Relaxed structures from a DFT study of interstitial H at the (101) twin boundary in C54 TiSi2

They can include metastable forms and reference structures, such as a clean host or a free molecule. Learned potentials proposed many of the starting structures, and made any amorphous part.

A slab (1 H, 112 Si and 56 Ti atoms), relaxed in r2SCAN with the first 20 atoms held:
169
Lattice="8.228 4.885 0 -8.228 4.885 0 0 0 39.89" pbc="T T F"
Ti 1.039 1.684 16.907
Ti -5.15 4.126 16.907
Ti 3.078 4.126 16.907
Ti 1.039 6.569 16.907
Si 2.454 2.659 18.899
Ti -3.07 2.854 18.903
Si -0.406 2.855 18.904
Si -6.565 5.101 18.899
Si 1.663 5.101 18.899
Si -3.705 5.297 18.904
Ti -1.041 5.296 18.903
Si 4.523 5.297 18.904
Ti 7.187 5.296 18.903
Si 2.454 7.544 18.899
Ti -3.07 7.739 18.903
Si -0.406 7.74 18.904
Ti 1.041 1.681 20.889
Ti -5.151 4.123 20.889
Ti 3.077 4.123 20.889
Ti 1.041 6.566 20.889
Si -0.525 0.819 6.38
Si 1.5 3.41 6.444
Si 2.581 5.584 6.355
Si -5.488 6.172 6.446
Ti -1.061 3.217 6.499
Si 4.594 3.206 6.52
Ti -2.973 5.64 6.506
Ti 5.173 5.625 6.485
Si -0.331 5.654 6.492
Ti -1.065 8.091 6.527
Si -3.64 3.208 6.57
Si -6.899 4.151 6.588
Ti 1.052 6.832 8.393
Si -1.767 1.895 8.542
Ti 1.043 1.877 8.468
Ti 3.083 4.312 8.507
Ti -5.124 4.38 8.471
Si 3.771 6.785 8.482
Si -2.317 4.338 8.57
Si 5.867 4.349 8.562
Si 0.306 4.364 8.55
Si -4.345 6.788 8.594
Si -1.734 6.78 8.569
Si 0.2 9.22 8.694
Ti -1.033 0.624 10.629
Ti -3.08 3.065 10.623
Si -0.293 3.062 10.629
Si 2.359 3.089 10.616
Ti 5.149 3.071 10.637
Si -6.465 5.537 10.613
Ti -1.028 5.502 10.64
Si 4.396 5.519 10.615
Si 1.741 5.553 10.574
Si 2.378 7.988 10.587
Si -3.801 5.503 10.651
Si -0.297 7.929 10.683
Si -2.371 1.8 12.701
Si 0.312 1.794 12.703
Si -4.426 4.235 12.7
Si -1.747 4.234 12.705
Ti 1.031 4.242 12.692
Si 3.808 4.242 12.693
Si 6.476 4.242 12.707
Ti -5.139 6.681 12.704
Si -2.361 6.68 12.707
Si 0.324 6.675 12.72
Ti 3.082 6.682 12.694
Ti 1.036 9.12 12.7
Si -0.304 0.522 14.767
Si 1.76 2.947 14.787
Si -3.808 2.964 14.767
Ti -1.03 2.96 14.774
Si 4.417 2.967 14.767
Si -5.871 5.389 14.791
Ti -3.083 5.405 14.773
Si -0.305 5.403 14.772
Si 2.358 5.389 14.788
Ti 5.145 5.405 14.773
Ti -1.029 7.847 14.774
Si 1.763 7.833 14.793
Si -1.756 1.69 16.837
Si -2.354 4.132 16.836
Si 5.874 4.133 16.836
Si -1.758 6.575 16.837
Si 0.293 4.123 16.864
Si -4.403 6.566 16.863
Si 3.825 6.565 16.863
Si 0.293 9.008 16.862
Si 0.292 4.121 20.942
Si -4.402 6.563 20.942
Si 3.826 6.563 20.943
Si 0.291 9.006 20.943
Si -1.757 1.691 20.973
Si -2.354 4.133 20.973
Si 5.875 4.133 20.972
Si -1.757 6.575 20.972
Si -0.304 0.525 23.037
Si 1.76 2.939 23.005
Si -3.805 2.968 23.036
Ti -1.03 2.966 23.039
Si 4.422 2.966 23.035
Si -5.871 5.383 23.003
Ti -3.08 5.41 23.039
Si -0.305 5.41 23.033
Si 2.357 5.382 23.003
Ti 5.147 5.407 23.039
Si 1.762 7.825 23.003
Ti -1.03 7.851 23.039
Si -2.359 1.808 25.112
Si 0.31 1.79 25.106
Si -4.42 4.23 25.103
Ti 1.03 4.231 25.086
Si 3.805 4.227 25.101
Si -1.748 4.25 25.116
Si 6.48 4.252 25.115
Ti -5.142 6.67 25.085
Si -2.362 6.695 25.12
Si 0.311 6.673 25.096
Ti 3.087 6.67 25.083
Ti 1.031 9.115 25.084
Ti -1.034 0.63 27.213
Ti -3.079 3.069 27.203
Si -0.314 3.071 27.182
Si 2.368 3.066 27.166
Ti 5.151 3.078 27.223
Si -6.473 5.521 27.16
Si -3.808 5.51 27.178
Ti -1.032 5.518 27.204
Si 1.748 5.506 27.166
Si 4.429 5.511 27.161
Si -0.299 7.961 27.151
Si 2.368 7.951 27.16
Si 0.3 4.345 29.246
Ti 3.07 4.335 29.247
Ti 1.045 6.792 29.248
Si 3.82 6.756 29.21
Si 0.359 9.289 29.211
Si -1.725 1.927 29.311
Ti 1.039 1.914 29.258
Ti -5.154 4.331 29.254
Si -2.342 4.327 29.295
Si 5.805 4.419 29.322
Si -1.928 6.748 29.275
Si -4.458 6.78 29.261
H -0.496 7.739 29.652
Si -3.911 3.163 31.203
Si 1.79 3.164 31.327
Si -0.219 5.596 31.34
Si 2.384 5.6 31.33
Si 1.774 8.057 31.345
Si -0.335 0.714 31.396
Ti -1.015 3.198 31.426
Si 4.403 3.2 31.355
Si -5.882 5.608 31.352
Ti -3.062 5.596 31.421
Ti -1.047 8.005 31.375
Ti 5.171 5.663 31.514
Si 0.466 2.035 33.324
Si -2.785 2.98 33.317
Ti 3.046 2.049 33.395
Ti -7.167 4.457 33.402
Ti 1.135 4.47 33.389
Si 3.777 4.488 33.411
Si 0.47 6.928 33.393
Ti 3.046 6.925 33.368
Si -4.638 4.54 33.519
Si -1.387 4.981 33.481
Si -2.616 7.106 33.465
Si 6.702 4.388 33.551

A slab (112 Si and 56 Ti atoms), relaxed in r2SCAN with the first 20 atoms held:
168
Lattice="8.228 4.885 0 -8.228 4.885 0 0 0 39.89" pbc="T T F"
Ti 1.039 1.684 16.907
Ti -5.15 4.126 16.907
Ti 3.078 4.126 16.907
Ti 1.039 6.569 16.907
Si 2.454 2.659 18.899
Ti -3.07 2.854 18.903
Si -0.406 2.855 18.904
Si -6.565 5.101 18.899
Si 1.663 5.101 18.899
Si -3.705 5.297 18.904
Ti -1.041 5.296 18.903
Si 4.523 5.297 18.904
Ti 7.187 5.296 18.903
Si 2.454 7.544 18.899
Ti -3.07 7.739 18.903
Si -0.406 7.74 18.904
Ti 1.041 1.681 20.889
Ti -5.151 4.123 20.889
Ti 3.077 4.123 20.889
Ti 1.041 6.566 20.889
Si -0.524 0.818 6.38
Si 1.499 3.409 6.443
Si 2.582 5.581 6.353
Si -5.488 6.171 6.447
Ti -1.062 3.217 6.499
Si 4.593 3.206 6.52
Ti -2.974 5.64 6.506
Ti 5.173 5.625 6.485
Si -0.332 5.654 6.492
Ti -1.066 8.09 6.527
Si -3.64 3.207 6.57
Si -6.899 4.15 6.588
Ti 1.052 6.832 8.393
Si -1.767 1.895 8.542
Ti 1.043 1.877 8.468
Ti 3.082 4.312 8.507
Ti -5.124 4.38 8.471
Si 0.306 4.363 8.55
Si 3.771 6.784 8.482
Si -2.317 4.338 8.57
Si 5.867 4.349 8.563
Si -4.346 6.788 8.594
Si -1.735 6.779 8.569
Si 0.2 9.22 8.694
Ti -1.033 0.624 10.629
Ti -3.08 3.065 10.622
Si -0.293 3.062 10.629
Si 2.359 3.089 10.617
Ti 5.149 3.071 10.637
Si -6.465 5.537 10.613
Ti -1.028 5.502 10.64
Si 4.396 5.519 10.615
Si 1.741 5.552 10.574
Si 2.377 7.988 10.587
Si -3.802 5.503 10.651
Si -0.297 7.929 10.684
Si -2.371 1.8 12.701
Si 0.312 1.794 12.703
Si -4.426 4.235 12.7
Si -1.747 4.234 12.705
Ti 1.031 4.242 12.693
Si 3.808 4.242 12.693
Si 6.476 4.242 12.707
Ti -5.139 6.68 12.704
Si -2.361 6.68 12.706
Si 0.324 6.675 12.72
Ti 3.082 6.682 12.694
Ti 1.036 9.12 12.7
Si -0.304 0.521 14.767
Si 1.76 2.947 14.787
Si -3.808 2.964 14.767
Ti -1.03 2.96 14.774
Si 4.417 2.967 14.766
Si -5.871 5.389 14.791
Ti -3.083 5.405 14.773
Si -0.305 5.403 14.772
Si 2.358 5.389 14.788
Ti 5.145 5.405 14.773
Ti -1.029 7.846 14.774
Si 1.763 7.833 14.793
Si -1.756 1.69 16.837
Si -2.354 4.132 16.836
Si 5.874 4.133 16.836
Si -1.758 6.575 16.837
Si 0.293 4.122 16.864
Si -4.403 6.566 16.862
Si 3.825 6.565 16.863
Si 0.293 9.008 16.862
Si 0.291 4.122 20.944
Si -4.402 6.564 20.943
Si 3.827 6.564 20.943
Si 0.291 9.007 20.943
Si -1.757 1.69 20.973
Si -2.354 4.133 20.973
Si 5.874 4.133 20.972
Si -1.756 6.575 20.973
Si -0.304 0.525 23.038
Si 1.761 2.939 23.004
Si -3.805 2.968 23.038
Ti -1.029 2.966 23.038
Si 4.423 2.967 23.036
Si -5.871 5.382 23.003
Ti -3.08 5.409 23.039
Si -0.304 5.411 23.038
Si 2.356 5.382 23.003
Ti 5.147 5.407 23.038
Si 1.761 7.825 23.004
Ti -1.03 7.851 23.039
Si -2.358 1.807 25.112
Si 0.312 1.788 25.108
Si -4.423 4.231 25.108
Si -1.749 4.247 25.114
Ti 1.03 4.229 25.085
Si 3.804 4.227 25.103
Si 6.481 4.249 25.119
Ti -5.143 6.669 25.084
Si -2.362 6.692 25.119
Si 0.308 6.675 25.109
Ti 3.086 6.671 25.084
Ti 1.031 9.115 25.085
Ti -1.031 0.635 27.209
Ti -3.078 3.072 27.203
Si -0.311 3.07 27.182
Si 2.368 3.053 27.17
Ti 5.145 3.078 27.211
Si -6.485 5.503 27.173
Si -3.802 5.514 27.18
Ti -1.024 5.518 27.2
Si 1.753 5.498 27.168
Si 4.438 5.51 27.162
Si 2.362 7.945 27.167
Si -0.306 7.962 27.191
Si 0.313 4.33 29.235
Ti 3.085 4.328 29.24
Ti 1.037 6.782 29.243
Si 3.816 6.755 29.203
Si -1.735 1.938 29.309
Ti 1.036 1.891 29.257
Ti -5.149 4.335 29.25
Si -2.351 4.372 29.283
Si 5.855 4.388 29.321
Si -4.407 6.773 29.258
Si -1.754 6.809 29.28
Si 0.283 9.23 29.272
Si -3.913 3.166 31.192
Si 1.797 3.166 31.314
Si 4.42 3.195 31.336
Si -5.881 5.608 31.341
Si -0.23 5.62 31.292
Si 2.38 5.608 31.314
Si 1.753 8.062 31.322
Si -0.341 0.731 31.404
Ti -1.009 3.213 31.422
Ti -3.07 5.595 31.425
Ti -1.032 8.029 31.386
Ti 5.167 5.664 31.5
Si 0.475 2.036 33.318
Si -2.784 2.982 33.3
Ti 3.052 2.046 33.387
Ti -7.167 4.454 33.401
Ti 1.14 4.469 33.378
Si 3.779 4.483 33.395
Si -1.373 5.007 33.441
Si 0.482 6.921 33.37
Ti 3.05 6.919 33.359
Si -2.617 7.129 33.448
Si 6.699 4.412 33.539
Si -4.639 4.532 33.505

A slab (1 H, 112 Si and 56 Ti atoms), relaxed in r2SCAN with the first 20 atoms held:
169
Lattice="8.228 4.885 0 -8.228 4.885 0 0 0 39.89" pbc="T T F"
Ti 1.039 1.684 16.907
Ti -5.15 4.126 16.907
Ti 3.078 4.126 16.907
Ti 1.039 6.569 16.907
Si 2.454 2.659 18.899
Ti -3.07 2.854 18.903
Si -0.406 2.855 18.904
Si -6.565 5.101 18.899
Si 1.663 5.101 18.899
Si -3.705 5.297 18.904
Ti -1.041 5.296 18.903
Si 4.523 5.297 18.904
Ti 7.187 5.296 18.903
Si 2.454 7.544 18.899
Ti -3.07 7.739 18.903
Si -0.406 7.74 18.904
Ti 1.041 1.681 20.889
Ti -5.151 4.123 20.889
Ti 3.077 4.123 20.889
Ti 1.041 6.566 20.889
Si -5.649 5.595 6.361
Si -0.523 5.703 6.379
Si 1.501 8.301 6.446
Si -0.331 0.77 6.492
Si -3.629 3.202 6.52
Ti -1.064 3.206 6.527
Ti -3.054 5.623 6.486
Ti 5.257 5.637 6.506
Si 2.743 6.177 6.45
Ti -1.06 8.102 6.5
Si 4.589 3.205 6.569
Si 1.331 4.148 6.589
Ti 1.053 1.946 8.394
Ti -5.143 4.312 8.506
Ti 3.105 4.38 8.469
Si -4.456 6.784 8.483
Si -1.766 6.779 8.542
Ti 1.044 6.761 8.469
Si -1.733 1.893 8.569
Si -2.359 4.348 8.562
Si 5.912 4.337 8.57
Si 3.886 6.787 8.595
Si 0.307 9.248 8.551
Si 0.201 4.335 8.693
Ti -1.027 0.616 10.64
Ti -3.078 3.07 10.636
Si 2.378 3.102 10.586
Ti 5.149 3.064 10.622
Si -3.831 5.518 10.615
Ti -1.032 5.508 10.63
Si 1.764 5.537 10.613
Si -6.485 5.552 10.574
Si -0.292 7.945 10.629
Si 2.36 7.973 10.616
Si -0.296 3.043 10.684
Si 4.428 5.502 10.652
Si -2.36 1.794 12.706
Si 0.325 1.789 12.72
Si -4.419 4.241 12.692
Si -1.752 4.241 12.707
Ti 1.037 4.235 12.7
Si 3.803 4.234 12.7
Si 6.482 4.234 12.705
Ti -5.145 6.682 12.694
Si -2.37 6.684 12.701
Si 0.313 6.678 12.703
Ti 3.09 6.68 12.704
Ti 1.032 9.126 12.692
Si -0.305 0.518 14.772
Si 1.764 2.947 14.793
Si -3.81 2.966 14.766
Ti -1.028 2.961 14.774
Si 4.421 2.964 14.767
Si -5.869 5.389 14.787
Ti -3.082 5.405 14.773
Si -0.304 5.406 14.767
Si 2.357 5.389 14.791
Ti 5.145 5.405 14.773
Ti -1.029 7.844 14.774
Si 1.76 7.832 14.787
Si -1.757 1.69 16.837
Si -2.354 4.133 16.836
Si 5.874 4.132 16.836
Si -1.757 6.575 16.837
Si 0.293 4.123 16.862
Si -4.403 6.565 16.863
Si 3.825 6.566 16.862
Si 0.294 9.008 16.864
Si 0.291 4.122 20.943
Si -4.402 6.563 20.943
Si 3.827 6.564 20.943
Si 0.291 9.006 20.943
Si -1.757 1.69 20.972
Si -2.355 4.133 20.973
Si 5.874 4.133 20.972
Si -1.756 6.575 20.973
Si -0.305 0.524 23.036
Si 1.76 2.94 23.004
Si -3.806 2.967 23.038
Ti -1.029 2.965 23.038
Si 4.422 2.967 23.036
Si -5.871 5.382 23.004
Ti -3.081 5.409 23.038
Si -0.304 5.411 23.037
Si 2.355 5.383 23.003
Ti 5.146 5.407 23.037
Si 1.761 7.826 23.004
Ti -1.03 7.851 23.039
Si -2.359 1.807 25.11
Si 0.312 1.788 25.106
Si -4.423 4.232 25.108
Si -1.75 4.248 25.112
Ti 1.029 4.23 25.085
Si 3.802 4.229 25.102
Si 6.48 4.248 25.116
Ti -5.143 6.67 25.085
Si -2.364 6.691 25.117
Si 0.309 6.675 25.108
Ti 3.085 6.672 25.085
Ti 1.03 9.114 25.086
Ti -1.03 0.63 27.205
Ti -3.081 3.075 27.198
Si -0.312 3.068 27.176
Si 2.366 3.056 27.17
Ti 5.143 3.077 27.208
Si -6.485 5.507 27.172
Si -3.805 5.515 27.183
Ti -1.027 5.516 27.201
Si 1.752 5.503 27.169
Si 4.437 5.51 27.16
Si 2.361 7.949 27.17
Si -0.31 7.957 27.184
Si 0.313 4.323 29.233
Ti 3.081 4.332 29.242
Si 3.815 6.763 29.198
Si -1.74 1.938 29.293
Ti 1.038 1.893 29.257
Ti -5.155 4.346 29.259
Si -2.357 4.372 29.28
Si 5.853 4.38 29.307
Si -4.406 6.779 29.265
Si -1.756 6.806 29.282
Ti 1.036 6.779 29.253
Si 0.291 9.226 29.256
Si -3.926 3.174 31.19
Si -0.364 0.714 31.335
Si 1.796 3.184 31.317
Si 4.417 3.207 31.343
Si -0.236 5.607 31.282
Si 2.396 5.616 31.321
Si 1.748 8.068 31.326
Ti -1.032 3.216 31.413
Si -5.885 5.627 31.364
Ti -3.062 5.598 31.426
Ti -1.036 8.018 31.398
Ti 5.177 5.675 31.45
Si 0.347 1.975 33.246
Si -2.8 3.043 33.297
Ti 1.214 4.423 33.45
Ti -7.21 4.454 33.386
Si 3.92 4.554 33.383
Si -1.331 5.05 33.447
Si 0.501 6.895 33.386
Ti 3.049 6.938 33.356
Ti 2.98 2.126 33.46
Si 6.642 4.433 33.517
Si -4.67 4.584 33.504
Si -2.651 7.135 33.461
H 1.955 3.194 34.601

A slab (112 Si and 56 Ti atoms), relaxed in r2SCAN with the first 20 atoms held:
168
Lattice="8.228 4.885 0 -8.228 4.885 0 0 0 39.89" pbc="T T F"
Ti 1.039 1.684 16.907
Ti -5.15 4.126 16.907
Ti 3.078 4.126 16.907
Ti 1.039 6.569 16.907
Si 2.454 2.659 18.899
Ti -3.07 2.854 18.903
Si -0.406 2.855 18.904
Si -6.565 5.101 18.899
Si 1.663 5.101 18.899
Si -3.705 5.297 18.904
Ti -1.041 5.296 18.903
Si 4.523 5.297 18.904
Ti 7.187 5.296 18.903
Si 2.454 7.544 18.899
Ti -3.07 7.739 18.903
Si -0.406 7.74 18.904
Ti 1.041 1.681 20.889
Ti -5.151 4.123 20.889
Ti 3.077 4.123 20.889
Ti 1.041 6.566 20.889
Si -5.646 5.581 6.353
Si -0.524 5.703 6.38
Si 2.74 6.171 6.447
Si 1.499 8.294 6.443
Si -0.333 0.769 6.492
Si -3.635 3.206 6.52
Ti -1.066 3.205 6.527
Ti -3.054 5.625 6.485
Ti 5.254 5.64 6.506
Ti -1.062 8.102 6.498
Si 4.588 3.207 6.57
Si 1.329 4.149 6.588
Ti 1.052 1.946 8.393
Ti -5.145 4.312 8.507
Ti 3.104 4.38 8.471
Si -4.457 6.784 8.482
Si -1.767 6.78 8.542
Ti 1.043 6.762 8.468
Si 0.306 9.248 8.549
Si -1.735 1.894 8.569
Si -2.361 4.349 8.562
Si 5.911 4.338 8.569
Si 3.882 6.788 8.594
Si 0.201 4.335 8.693
Ti -1.028 0.617 10.64
Ti -3.079 3.071 10.637
Si 2.378 3.103 10.587
Ti 5.148 3.065 10.622
Si -3.832 5.519 10.615
Ti -1.033 5.509 10.629
Si 1.763 5.537 10.613
Si -6.487 5.552 10.574
Si -0.293 7.947 10.628
Si 2.359 7.974 10.616
Si -0.297 3.044 10.683
Si 4.426 5.503 10.651
Si -2.361 1.794 12.706
Si 0.324 1.79 12.72
Si -4.42 4.242 12.692
Si -1.752 4.242 12.707
Ti 1.036 4.235 12.7
Si 3.802 4.234 12.7
Si 6.481 4.234 12.705
Ti -5.146 6.682 12.694
Si -2.371 6.685 12.701
Si 0.312 6.679 12.703
Ti 3.089 6.68 12.704
Ti 1.031 9.127 12.692
Si -0.305 0.518 14.772
Si 1.763 2.948 14.793
Si -3.811 2.966 14.766
Ti -1.029 2.961 14.774
Si 4.42 2.964 14.767
Si -5.87 5.389 14.788
Ti -3.083 5.405 14.773
Si -0.304 5.406 14.767
Si 2.357 5.389 14.791
Ti 5.145 5.405 14.773
Ti -1.03 7.845 14.774
Si 1.759 7.832 14.787
Si -1.757 1.691 16.837
Si -2.355 4.133 16.836
Si 5.874 4.132 16.836
Si -1.757 6.575 16.837
Si 0.293 4.123 16.862
Si -4.403 6.565 16.863
Si 3.825 6.566 16.862
Si 0.293 9.008 16.864
Si 0.291 4.122 20.944
Si -4.402 6.563 20.943
Si 3.826 6.564 20.943
Si 0.292 9.007 20.944
Si -1.757 1.69 20.973
Si -2.354 4.133 20.973
Si 5.874 4.132 20.972
Si -1.756 6.575 20.973
Si -0.305 0.525 23.037
Si 1.76 2.939 23.004
Si -3.805 2.967 23.038
Ti -1.029 2.966 23.038
Si 4.423 2.967 23.037
Si -5.87 5.382 23.003
Ti -3.08 5.409 23.039
Si -0.304 5.411 23.038
Si 2.356 5.382 23.003
Ti 5.147 5.407 23.038
Si 1.761 7.825 23.004
Ti -1.03 7.851 23.04
Si -2.358 1.807 25.112
Si 0.312 1.788 25.108
Si -4.423 4.23 25.108
Si -1.749 4.247 25.114
Ti 1.03 4.229 25.085
Si 3.804 4.227 25.103
Si 6.481 4.249 25.119
Ti -5.143 6.669 25.085
Si -2.363 6.692 25.119
Si 0.308 6.675 25.109
Ti 3.086 6.671 25.084
Ti 1.031 9.114 25.086
Ti -1.031 0.634 27.21
Ti -3.078 3.072 27.203
Si -0.311 3.07 27.183
Si 2.368 3.053 27.17
Ti 5.144 3.078 27.211
Si -6.485 5.503 27.174
Si -3.802 5.514 27.18
Ti -1.024 5.518 27.2
Si 1.753 5.498 27.168
Si 4.438 5.51 27.162
Si 2.362 7.945 27.168
Si -0.306 7.962 27.191
Si 0.313 4.33 29.235
Ti 3.085 4.328 29.24
Ti 1.036 6.782 29.244
Si 3.816 6.755 29.204
Si -1.735 1.938 29.309
Ti 1.036 1.891 29.258
Ti -5.149 4.335 29.251
Si -2.352 4.372 29.283
Si 5.854 4.388 29.321
Si -4.407 6.773 29.258
Si -1.754 6.809 29.28
Si 0.283 9.23 29.272
Si -3.913 3.167 31.192
Si 1.797 3.166 31.314
Si 4.419 3.194 31.336
Si -5.882 5.608 31.342
Si -0.23 5.62 31.291
Si 2.379 5.607 31.314
Si 1.753 8.062 31.322
Si -0.342 0.73 31.405
Ti -1.01 3.213 31.423
Ti -3.07 5.595 31.425
Ti -1.032 8.029 31.386
Ti 5.166 5.664 31.5
Si 0.475 2.035 33.318
Si -2.784 2.98 33.3
Ti 3.052 2.045 33.387
Ti -7.167 4.453 33.401
Ti 1.138 4.468 33.378
Si 3.776 4.482 33.395
Si -1.374 5.008 33.44
Si 0.481 6.921 33.369
Ti 3.05 6.918 33.359
Si -2.618 7.13 33.448
Si 6.7 4.414 33.538
Si -4.638 4.531 33.506

A slab (1 H, 112 Si and 56 Ti atoms), relaxed in r2SCAN with the first 20 atoms held:
169
Lattice="8.228 4.885 0 -8.228 4.885 0 0 0 39.89" pbc="T T F"
Ti 1.039 1.684 16.907
Ti -5.15 4.126 16.907
Ti 3.078 4.126 16.907
Ti 1.039 6.569 16.907
Si 2.454 2.659 18.899
Ti -3.07 2.854 18.903
Si -0.406 2.855 18.904
Si -6.565 5.101 18.899
Si 1.663 5.101 18.899
Si -3.705 5.297 18.904
Ti -1.041 5.296 18.903
Si 4.523 5.297 18.904
Ti 7.187 5.296 18.903
Si 2.454 7.544 18.899
Ti -3.07 7.739 18.903
Si -0.406 7.74 18.904
Ti 1.041 1.681 20.889
Ti -5.151 4.123 20.889
Ti 3.077 4.123 20.889
Ti 1.041 6.566 20.889
H 3.944 6.951 5.628
Si 2.931 4.778 5.788
Si 1.386 3.175 6.264
Si 4.633 3.186 6.421
Ti 5.134 5.67 6.448
Si -5.493 6.056 6.416
Si -0.541 0.787 6.455
Ti -1.098 3.197 6.535
Ti -2.992 5.623 6.547
Si -0.396 5.615 6.507
Ti -1.036 8.054 6.524
Si -3.659 3.222 6.557
Si -6.885 4.089 6.619
Ti 3.061 4.314 8.407
Ti 1.052 6.829 8.423
Ti 1.053 1.856 8.468
Si 0.345 4.346 8.496
Si 5.85 4.343 8.526
Ti -5.119 4.353 8.492
Si 3.795 6.778 8.534
Si -1.774 1.899 8.575
Si -2.303 4.352 8.608
Si -4.344 6.797 8.564
Si -1.727 6.778 8.581
Si 0.189 9.207 8.707
Ti -3.093 3.052 10.627
Si -0.292 3.057 10.611
Si 2.37 3.102 10.585
Ti 5.154 3.074 10.635
Si -6.458 5.537 10.616
Si -3.807 5.506 10.647
Ti -1.02 5.501 10.638
Si 1.728 5.544 10.577
Si 4.408 5.502 10.621
Ti 7.188 5.5 10.635
Si 2.371 7.98 10.603
Si -0.304 7.928 10.693
Si -2.366 1.795 12.701
Si 0.308 1.793 12.693
Si -4.421 4.234 12.705
Si -1.745 4.231 12.7
Ti 1.036 4.236 12.69
Si 3.802 4.237 12.695
Si 6.475 4.236 12.712
Ti -5.142 6.683 12.695
Si -2.363 6.679 12.707
Si 0.329 6.67 12.723
Ti 3.081 6.675 12.695
Ti 1.037 9.117 12.704
Si -0.302 0.521 14.766
Si 1.759 2.947 14.787
Si -3.805 2.963 14.767
Ti -1.029 2.959 14.773
Si 4.419 2.963 14.766
Si -5.87 5.389 14.789
Ti -3.08 5.402 14.774
Si -0.306 5.401 14.771
Si 2.357 5.388 14.79
Ti 5.146 5.404 14.773
Ti -1.029 7.845 14.775
Si 1.763 7.832 14.795
Si -1.756 1.689 16.836
Si -2.354 4.131 16.837
Si 5.873 4.132 16.836
Si -1.758 6.574 16.837
Si 0.293 4.122 16.864
Si -4.404 6.566 16.863
Si 3.825 6.565 16.863
Si 0.292 9.009 16.861
Si 0.291 4.122 20.943
Si -4.401 6.564 20.943
Si 3.827 6.564 20.943
Si 0.291 9.007 20.943
Si -1.756 1.69 20.973
Si -2.354 4.132 20.973
Si 5.874 4.133 20.972
Si -1.756 6.575 20.972
Si -0.304 0.525 23.037
Si 1.761 2.94 23.003
Si -3.805 2.967 23.037
Ti -1.029 2.966 23.039
Si 4.423 2.967 23.037
Si -5.871 5.383 23.003
Ti -3.08 5.408 23.038
Si -0.304 5.41 23.037
Si 2.357 5.383 23.003
Ti 5.148 5.408 23.038
Si 1.761 7.825 23.003
Ti -1.029 7.851 23.039
Si -2.361 1.807 25.116
Si 0.312 1.788 25.106
Si -4.422 4.229 25.105
Si -1.748 4.249 25.116
Ti 1.031 4.229 25.084
Si 3.806 4.229 25.105
Si 6.48 4.249 25.116
Ti -5.141 6.67 25.084
Si -2.361 6.692 25.116
Si 0.312 6.673 25.106
Ti 3.087 6.67 25.084
Ti 1.031 9.114 25.084
Ti -1.027 0.634 27.206
Ti -3.082 3.077 27.208
Si -0.31 3.072 27.178
Si 2.367 3.057 27.168
Ti 5.146 3.077 27.208
Si -6.478 5.5 27.169
Si -3.796 5.514 27.172
Ti -1.027 5.519 27.206
Si 1.75 5.5 27.169
Si 4.432 5.513 27.172
Si 2.367 7.942 27.168
Si -0.31 7.957 27.178
Ti 1.036 1.891 29.247
Ti -5.146 4.33 29.244
Si 0.296 4.331 29.241
Ti 3.082 4.33 29.244
Si -4.405 6.766 29.233
Ti 1.037 6.776 29.247
Si 3.823 6.766 29.232
Si 0.296 9.216 29.241
Si -1.744 1.938 29.298
Si -2.361 4.384 29.305
Si 5.867 4.384 29.305
Si -1.744 6.823 29.298
Si -0.267 0.744 31.304
Si -3.861 3.196 31.263
Si 1.777 3.162 31.316
Si 4.367 3.196 31.264
Si -5.88 5.603 31.318
Si -0.267 5.629 31.304
Si 2.348 5.603 31.318
Si 1.776 8.047 31.316
Ti -1.016 3.191 31.419
Ti -1.016 8.076 31.419
Ti -3.077 5.648 31.459
Ti 5.151 5.648 31.46
Si -2.673 2.59 33.349
Si 0.467 2.008 33.356
Ti 3.048 2.011 33.37
Ti -7.146 4.444 33.377
Ti 1.082 4.444 33.377
Si -4.566 4.464 33.391
Si 3.663 4.464 33.391
Si -1.461 4.887 33.394
Si 6.767 4.886 33.394
Si 0.467 6.893 33.356
Ti 3.048 6.896 33.37
Si -2.672 7.473 33.35
